Relaxed structures: F-43m YNiSb(110) on I-42d CuInS2(110)

3 cells of YNiSb(110) on 2 of CuInS2(110), with [1-1-2] along [1-10]; the film is strained by +1.6% and +0.6% in the plane and −0.6% along its normal. The learned potential PET-MAD placed the film on the substrate, for up to three pairs of terminations. DFT then relaxed up to 6 Å on each side of the interface, with the rest of the substrate held and the rest of the film rigid, and the same atoms of each slab alone.

The interface (24 Cu, 24 In, 30 Ni, 48 S, 30 Sb and 30 Y atoms), relaxed in r2SCAN+rVV10:
186
Lattice="4.4591 6.3681 0 -9.0945 6.3681 0 0 0 57.6" pbc="T T F"
S 1.046 3.769 6.855
S -1.272 10.137 6.855
S -1.075 0.843 6.979
S -3.393 7.211 6.979
In -5.427 5.997 7.587
In 1.35 5.997 7.587
Cu -0.854 2.984 7.655
Cu -3.172 9.352 7.655
Cu -4.719 3.312 8.837
Cu 2.058 3.312 8.837
S -2.435 3.916 8.924
S -4.753 10.284 8.924
In -9.027 6.399 9.004
In -2.251 6.399 9.004
S -6.765 7.344 9.144
S 0.012 7.344 9.144
S -5.639 4.064 10.83
S 1.138 4.064 10.83
In -1.183 3.179 10.939
Cu -5.688 6.367 10.939
Cu 1.089 6.367 10.939
In -3.501 9.547 10.939
S -3.504 7.072 11.064
S 3.273 7.072 11.064
S -6.908 7.072 12.776
S -0.131 7.072 12.776
Cu 0 0 12.889
In -4.547 3.184 12.889
In 2.229 3.184 12.889
Cu -2.318 6.368 12.889
S -2.231 4.072 13.001
S -4.549 10.441 13.001
S -1.072 0.888 14.719
S -3.39 7.256 14.719
Cu -1.159 3.184 14.832
In -5.706 6.368 14.832
In 1.071 6.368 14.832
Cu -3.477 9.552 14.832
S 1.028 3.888 14.945
S -1.29 10.256 14.945
S -2.36 3.888 16.663
S -4.678 10.256 16.663
In 0 0 16.776
Cu -4.547 3.184 16.776
Cu 2.23 3.184 16.776
In -2.318 6.368 16.776
S -6.778 7.256 16.888
S -0.001 7.257 16.888
S -5.619 4.072 18.606
S 1.157 4.073 18.606
In -1.159 3.184 18.719
Cu -5.706 6.368 18.719
Cu 1.071 6.368 18.719
In -3.477 9.552 18.719
S -3.519 7.072 18.832
S 3.257 7.072 18.832
S -6.908 7.072 20.55
S -0.131 7.072 20.55
Cu 0 0 20.663
In -4.547 3.184 20.663
In 2.23 3.184 20.663
Cu -2.318 6.368 20.663
S -2.231 4.072 20.775
S -4.549 10.441 20.775
S -1.072 0.888 22.493
S -3.39 7.256 22.493
Cu -1.159 3.184 22.606
In -5.706 6.368 22.606
In 1.071 6.368 22.606
Cu -3.477 9.552 22.606
S 1.028 3.888 22.719
S -1.29 10.256 22.719
S -2.39 3.91 24.389
Cu -6.742 9.454 24.413
S -0.099 7.362 24.541
S -4.595 10.184 24.492
In -4.611 12.653 24.507
Cu -4.586 3.297 24.613
In -2.404 6.383 24.618
S -6.784 7.206 24.722
S 1.298 4.056 26.233
Cu 1.069 6.371 26.205
In -0.996 3.196 26.299
S -5.627 4.178 26.434
S 3.267 7.06 26.549
In -3.398 9.471 26.589
S -3.732 7.019 26.668
Cu -6 6.468 26.867
S -0.424 7.09 27.91
Cu -8.857 6.336 28.131
S -1.933 3.905 28.411
Cu -2.514 6.14 28.413
In -4.478 3.214 28.502
In 1.284 5.126 28.55
S -4.326 10.509 28.679
S -6.968 7.293 28.815
Y 0.632 2.573 30.447
Y -6.787 4.9 30.426
Y -0.7 6.988 30.62
Sb -3.756 5.962 30.76
Ni -5.936 7.545 30.84
Ni -4.516 3.368 30.943
Ni 1.65 5.261 30.948
Sb 2.217 7.874 30.92
Sb -5.487 10.018 31.021
Ni -0.624 2.173 32.946
Sb 0.096 4.793 32.925
Ni -2.153 6.413 32.937
Sb -7.443 6.968 32.902
Sb -1.473 9.117 32.926
Ni -3.733 10.67 32.86
Y -2.891 3.789 32.98
Y -4.382 7.972 33.029
Y 3.149 5.91 33.083
Y -6.685 4.829 35.148
Y -0.67 6.95 35.148
Sb -2.143 1.659 35.208
Y 0.871 2.699 35.164
Ni -4.426 3.24 35.199
Ni 1.568 5.353 35.213
Sb -3.674 5.871 35.204
Ni -5.972 7.469 35.193
Sb -5.224 10.117 35.196
Ni -0.639 2.171 37.392
Y -2.898 3.763 37.392
Sb 0.095 4.826 37.391
Y 3.107 5.885 37.392
Ni -2.184 6.417 37.392
Sb -7.454 6.949 37.391
Y -4.443 8.008 37.392
Sb -1.45 9.071 37.391
Ni -3.729 10.662 37.392
Sb -2.135 1.642 39.609
Y 0.877 2.701 39.61
Ni -4.414 3.233 39.61
Y -6.672 4.824 39.61
Ni 1.591 5.355 39.61
Sb -3.68 5.887 39.609
Y -0.668 6.947 39.61
Ni -5.959 7.478 39.61
Sb -5.225 10.133 39.609
Ni -0.639 2.171 41.828
Y -2.898 3.763 41.828
Sb 0.095 4.826 41.827
Y 3.107 5.885 41.828
Ni -2.184 6.417 41.828
Sb -7.454 6.949 41.827
Y -4.443 8.008 41.828
Sb -1.45 9.071 41.827
Ni -3.729 10.662 41.828
Sb -2.135 1.642 44.045
Y 0.877 2.701 44.046
Ni -4.414 3.233 44.046
Y -6.672 4.824 44.046
Ni 1.591 5.355 44.046
Sb -3.68 5.887 44.045
Y -0.668 6.947 44.046
Ni -5.959 7.478 44.046
Sb -5.225 10.133 44.045
Ni -0.639 2.171 46.264
Y -2.898 3.763 46.264
Sb 0.095 4.826 46.263
Y 3.107 5.885 46.264
Ni -2.184 6.417 46.264
Sb -7.454 6.949 46.263
Y -4.443 8.008 46.264
Sb -1.45 9.071 46.263
Ni -3.729 10.662 46.264
Sb -2.141 1.639 48.496
Y 0.884 2.707 48.476
Ni -4.392 3.244 48.482
Y -6.665 4.829 48.476
Ni 1.612 5.367 48.482
Sb -3.686 5.884 48.496
Y -0.661 6.952 48.476
Ni -5.937 7.49 48.482
Sb -5.232 10.129 48.496
Ni -0.575 2.195 50.515
Ni -2.12 6.441 50.515
Ni -3.665 10.686 50.515
Y -2.935 3.747 50.7
Y 3.069 5.87 50.7
Y -4.481 7.992 50.7
Sb 0.032 4.812 50.763
Sb -7.518 6.935 50.763
Sb -1.514 9.057 50.763

The strained slab of F-43m YNiSb(110) alone (30 Ni, 30 Sb and 30 Y atoms), relaxed in r2SCAN+rVV10:
90
Lattice="4.4591 6.3681 0 -9.0945 6.3681 0 0 0 33.6" pbc="T T F"
Sb -2.206 1.611 6.769
Y 0.828 2.678 6.848
Y -6.722 4.8 6.848
Sb -3.752 5.856 6.769
Y -0.718 6.923 6.848
Sb -5.297 10.102 6.769
Ni -4.414 3.226 7.043
Ni 1.59 5.349 7.043
Ni -5.959 7.472 7.043
Ni -0.603 2.171 9.042
Y -2.919 3.744 9.041
Sb 0.05 4.8 9.024
Y 3.086 5.867 9.041
Ni -2.148 6.417 9.042
Sb -7.499 6.923 9.024
Y -4.464 7.99 9.041
Sb -1.495 9.046 9.024
Ni -3.693 10.662 9.042
Sb -2.153 1.622 11.259
Y 0.858 2.685 11.252
Ni -4.451 3.211 11.266
Y -6.691 4.808 11.252
Ni 1.553 5.334 11.266
Sb -3.699 5.868 11.259
Y -0.687 6.931 11.252
Ni -5.997 7.456 11.266
Sb -5.244 10.113 11.259
Ni -0.668 2.149 13.466
Y -2.927 3.74 13.466
Sb 0.066 4.804 13.465
Y 3.078 5.863 13.466
Ni -2.213 6.395 13.466
Sb -7.483 6.926 13.465
Y -4.472 7.986 13.466
Sb -1.479 9.049 13.465
Ni -3.758 10.64 13.466
Sb -2.164 1.62 15.683
Y 0.848 2.679 15.684
Ni -4.443 3.211 15.684
Y -6.701 4.802 15.684
Ni 1.562 5.333 15.684
Sb -3.709 5.865 15.683
Y -0.697 6.925 15.684
Ni -5.988 7.456 15.684
Sb -5.254 10.111 15.683
Ni -0.668 2.149 17.902
Y -2.927 3.74 17.902
Sb 0.066 4.804 17.901
Y 3.078 5.863 17.902
Ni -2.213 6.395 17.902
Sb -7.483 6.926 17.901
Y -4.472 7.986 17.902
Sb -1.479 9.049 17.901
Ni -3.758 10.64 17.902
Sb -2.164 1.62 20.119
Y 0.848 2.679 20.12
Ni -4.443 3.211 20.12
Y -6.701 4.802 20.12
Ni 1.562 5.333 20.12
Sb -3.709 5.865 20.119
Y -0.697 6.925 20.12
Ni -5.988 7.456 20.12
Sb -5.254 10.111 20.119
Ni -0.668 2.149 22.338
Y -2.927 3.74 22.338
Sb 0.066 4.804 22.337
Y 3.078 5.863 22.338
Ni -2.213 6.395 22.338
Sb -7.483 6.926 22.337
Y -4.472 7.986 22.338
Sb -1.479 9.049 22.337
Ni -3.758 10.64 22.338
Sb -2.17 1.616 24.571
Y 0.855 2.684 24.551
Ni -4.421 3.222 24.556
Y -6.694 4.807 24.551
Ni 1.583 5.345 24.556
Sb -3.715 5.862 24.571
Y -0.69 6.93 24.551
Ni -5.966 7.468 24.556
Sb -5.261 10.107 24.571
Ni -0.604 2.173 26.59
Ni -2.149 6.419 26.59
Ni -3.694 10.664 26.59
Y -2.964 3.725 26.774
Sb 0.003 4.79 26.837
Y 3.04 5.847 26.774
Sb -7.547 6.912 26.837
Y -4.51 7.97 26.774
Sb -1.543 9.035 26.837
